Relaxed point defects in Ca4Ag4BAs3S12 (R3)

Each is one defect in a periodic cell, named by the atoms that it adds and removes. Nearby atoms may have rearranged, and its site needn't be the most stable one. Unless it was free, the lattice is the bulk crystal's, which may come from another functional.

P in place of one S atom (Ag8As6B2Ca8PS23, charge -1), loosely relaxed in r2SCAN:
48
Lattice="-5.9471 10.3007 0 5.9471 10.3007 0 -5.9471 3.4336 -9.9318" pbc="T T T"
Ag -8.254 8.529 -9.747
Ag -3.272 9.21 -9.679
Ag -6.326 13.121 -9.696
S -7.511 15.363 -9.502
S -3.597 16.666 -9.539
S -6.696 19.436 -9.528
Ca -3.019 14.337 -7.906
Ca -4.996 21.111 -7.872
Ca -3.818 5.716 -7.829
S -4.481 8.488 -7.665
S -8.273 9.911 -7.724
S -5.089 12.407 -7.721
S -0.548 15.462 -7.02
S -4.132 3.062 -6.933
S -1.188 12.363 -6.949
B 0.024 13.732 -6.859
As -3.018 18.474 -6.385
As -2.672 8.841 -6.324
As -6.137 13.964 -6.299
Ca -5.997 10.315 -6.087
S -2.402 6.719 -5.579
S -4.933 19.416 -5.592
P -4.363 15.125 -5.525
Ag -5.831 17.03 -5.429
Ag -3.185 2.276 -4.776
Ag -2.445 12.1 -4.814
Ag -0.5 16.528 -4.79
S -1.666 18.766 -4.579
S -3.639 9.849 -4.535
S -6.661 12.513 -4.51
Ca -3.038 7.523 -2.933
Ca 2.021 9.147 -2.934
Ca -5.021 14.239 -2.92
S 1.457 11.951 -2.763
S 0.769 15.919 -2.761
S -2.298 13.364 -2.693
S -1.241 5.513 -1.992
S -0.627 8.616 -1.984
S 1.753 6.53 -1.901
B -0.037 6.887 -1.848
As -2.915 11.624 -1.373
As 3.277 12.232 -1.422
As -0.365 17.34 -1.391
Ca 0.007 13.724 -1.11
S 3.496 10.09 -0.692
S -4.563 8.269 -0.621
S -4.837 12.542 -0.568
Ag -5.938 10.332 -0.516

P in place of one S atom (Ag8As6B2Ca8PS23, charge +1), loosely relaxed in r2SCAN:
48
Lattice="-5.9471 10.3007 0 5.9471 10.3007 0 -5.9471 3.4336 -9.9318" pbc="T T T"
Ag -6.36 12.956 -9.66
Ag -3.317 9.18 -9.648
S -7.625 15.235 -9.579
Ag -8.158 8.529 -9.547
S -3.438 16.622 -9.468
S -6.72 19.34 -9.489
Ca -2.874 14.236 -7.986
Ca -4.962 21.002 -7.803
Ca -3.809 5.71 -7.653
S -5.045 12.386 -7.678
S -4.418 8.463 -7.588
S -8.216 9.936 -7.58
S -4.084 2.998 -7.027
S -1.124 12.275 -7.025
S -0.505 15.399 -7.029
B 0.058 13.665 -6.935
As -6.169 13.904 -6.364
As -2.593 8.817 -6.271
As -2.942 18.472 -6.273
Ca -5.943 10.224 -5.991
P -4.397 15.236 -5.632
S -2.316 6.7 -5.5
S -4.843 19.423 -5.449
Ag -2.768 12.034 -5.051
Ag -5.806 17.115 -5.086
Ag 2.666 12.604 -4.806
S -6.686 12.574 -4.595
Ag -1.007 16.089 -4.594
S -3.582 9.823 -4.476
S -1.558 18.664 -4.494
S -2.992 14.348 -4.296
Ca -3.107 7.5 -2.924
Ca -5.346 14.369 -2.892
Ca 2.176 9.142 -2.829
S 1.619 11.95 -2.662
S 0.69 15.852 -2.707
S -0.629 8.696 -2.035
S -1.365 5.629 -1.839
S 1.679 6.536 -1.832
B -0.099 6.964 -1.79
As 3.48 12.357 -1.417
As -0.452 17.257 -1.357
As -3.128 11.624 -1.284
Ca 0.201 13.693 -0.969
S 3.941 10.221 -0.752
S -4.586 8.168 -0.592
Ag -5.427 10.42 -0.637
S -4.846 12.795 -0.542

P in place of one S atom (Ag8As6B2Ca8PS23, charge +3), loosely relaxed in r2SCAN:
48
Lattice="-5.9471 10.3007 0 5.9471 10.3007 0 -5.9471 3.4336 -9.9318" pbc="T T T"
Ag -6.351 13.222 -9.872
Ag -3.167 9.211 -9.689
Ag -8.018 8.603 -9.544
S -7.649 15.356 -9.442
S -3.225 16.65 -9.411
S -6.615 19.37 -9.343
Ca -2.598 14.313 -8.015
S -5.107 12.887 -7.75
Ca -3.927 5.814 -7.662
S -4.354 8.628 -7.617
Ca -4.917 21.027 -7.649
S -8.141 9.921 -7.511
S -4.134 3.064 -6.844
S -1.126 12.299 -6.76
S -0.512 15.455 -6.76
B 0.019 13.707 -6.669
P -5.271 14.803 -6.583
As -7.066 13.278 -6.43
As -2.777 18.368 -6.28
As -2.563 8.89 -6.239
Ag -5.979 17.149 -6.008
Ca -5.907 10.074 -5.863
S -2.431 6.72 -5.493
S -4.735 19.173 -5.472
S -3.774 14.634 -5.189
Ag -3.094 12.215 -5.081
Ag 2.473 12.616 -4.607
S -6.784 12.359 -4.459
Ag -0.312 16.432 -4.524
S -3.532 9.893 -4.417
S -1.495 18.622 -4.421
Ca -5.342 14.276 -2.888
Ca -2.997 7.547 -2.829
Ca 2.247 9.038 -2.79
S 1.607 11.834 -2.463
S 0.888 15.803 -2.513
S -0.476 8.606 -2.04
S -1.29 5.576 -1.886
S 1.792 6.376 -1.927
B 0.027 6.854 -1.82
As 3.554 12.31 -1.384
As -3.094 11.674 -1.187
As -0.299 17.244 -1.228
Ca 0.324 13.692 -0.768
S 4.067 10.175 -0.71
Ag -5.327 10.402 -0.605
S -4.451 8.183 -0.457
S -4.889 12.793 -0.531

P in place of one S atom (Ag8As6B2Ca8PS23, charge +2, atomic moments summing to 0.6 μB), loosely relaxed in r2SCAN:
48
Lattice="-5.9471 10.3007 0 5.9471 10.3007 0 -5.9471 3.4336 -9.9318" pbc="T T T"
Ag -3.3 9.145 -9.703
Ag -6.326 12.934 -9.701
Ag -8.15 8.497 -9.525
S -7.596 15.195 -9.541
S -6.71 19.316 -9.467
S -3.368 16.587 -9.423
Ca -2.796 14.171 -8.026
Ca -4.967 21.01 -7.799
Ca -3.81 5.704 -7.665
S -5.034 12.417 -7.675
S -4.393 8.478 -7.613
S -8.204 9.949 -7.591
S -4.091 3.001 -6.995
S -0.509 15.391 -7.015
S -1.113 12.257 -6.869
B 0.059 13.661 -6.857
As -6.281 13.839 -6.418
As -2.583 8.844 -6.286
As -2.921 18.505 -6.268
Ca -5.934 10.191 -6.003
P -4.605 15.379 -5.727
S -2.339 6.705 -5.504
S -4.781 19.511 -5.408
Ag -5.885 17.333 -5.122
Ag -2.922 12.135 -5.048
Ag 2.671 12.575 -4.785
S -6.673 12.562 -4.61
Ag -0.893 16.154 -4.639
S -3.569 9.847 -4.493
S -3.161 14.506 -4.55
S -1.542 18.665 -4.487
Ca -3.113 7.494 -2.916
Ca 2.214 9.119 -2.783
Ca -5.387 14.289 -2.813
S 0.668 15.804 -2.704
S 1.68 11.931 -2.617
S -0.601 8.649 -2.054
S 1.68 6.458 -1.903
S -1.382 5.596 -1.838
B -0.095 6.909 -1.813
As 3.532 12.299 -1.37
As -3.063 11.544 -1.254
As -0.448 17.22 -1.34
Ca 0.259 13.669 -0.918
S 4.024 10.159 -0.74
S -4.574 8.128 -0.581
Ag -5.366 10.38 -0.624
S -4.776 12.741 -0.534

P in place of one S atom (Ag8As6B2Ca8PS23, atomic moments summing to 0.6 μB), loosely relaxed in r2SCAN:
48
Lattice="-5.9471 10.3007 0 5.9471 10.3007 0 -5.9471 3.4336 -9.9318" pbc="T T T"
Ag -8.268 8.533 -9.728
Ag -3.247 9.234 -9.665
Ag -6.351 13.183 -9.673
S -3.571 16.649 -9.57
S -7.529 15.406 -9.488
S -6.684 19.397 -9.517
Ca -2.928 14.329 -7.982
Ca -3.858 5.746 -7.84
Ca -5.006 21.03 -7.826
S -8.267 9.899 -7.685
S -5.079 12.443 -7.72
S -4.473 8.543 -7.649
S -4.113 3.05 -7.014
S -0.537 15.454 -6.975
S -1.165 12.349 -6.926
B 0.048 13.724 -6.859
As -2.892 18.405 -6.394
As -2.666 8.852 -6.301
As -5.893 13.976 -6.213
Ca -5.988 10.327 -6.054
S -4.913 19.148 -5.651
S -2.505 6.71 -5.536
P -4.2 15.194 -5.47
Ag -6.001 16.847 -5.492
Ag -3.193 2.42 -4.822
Ag -2.349 12.096 -4.775
Ag -0.431 16.533 -4.753
S -1.612 18.774 -4.556
S -3.628 9.884 -4.523
S -6.648 12.641 -4.527
Ca 2.02 9.149 -2.986
Ca -3.044 7.577 -2.873
S 1.506 11.965 -2.827
Ca -5.022 14.292 -2.785
S -2.321 13.394 -2.694
S 0.812 15.926 -2.725
S -1.239 5.568 -1.964
S -0.608 8.666 -1.964
S 1.763 6.568 -1.88
B -0.026 6.936 -1.821
As 3.313 12.225 -1.458
As -2.935 11.654 -1.355
As -0.361 17.326 -1.366
Ca 0.027 13.714 -1.138
S 3.505 10.078 -0.74
S -4.562 8.243 -0.554
S -4.876 12.532 -0.554
Ag -5.931 10.299 -0.494
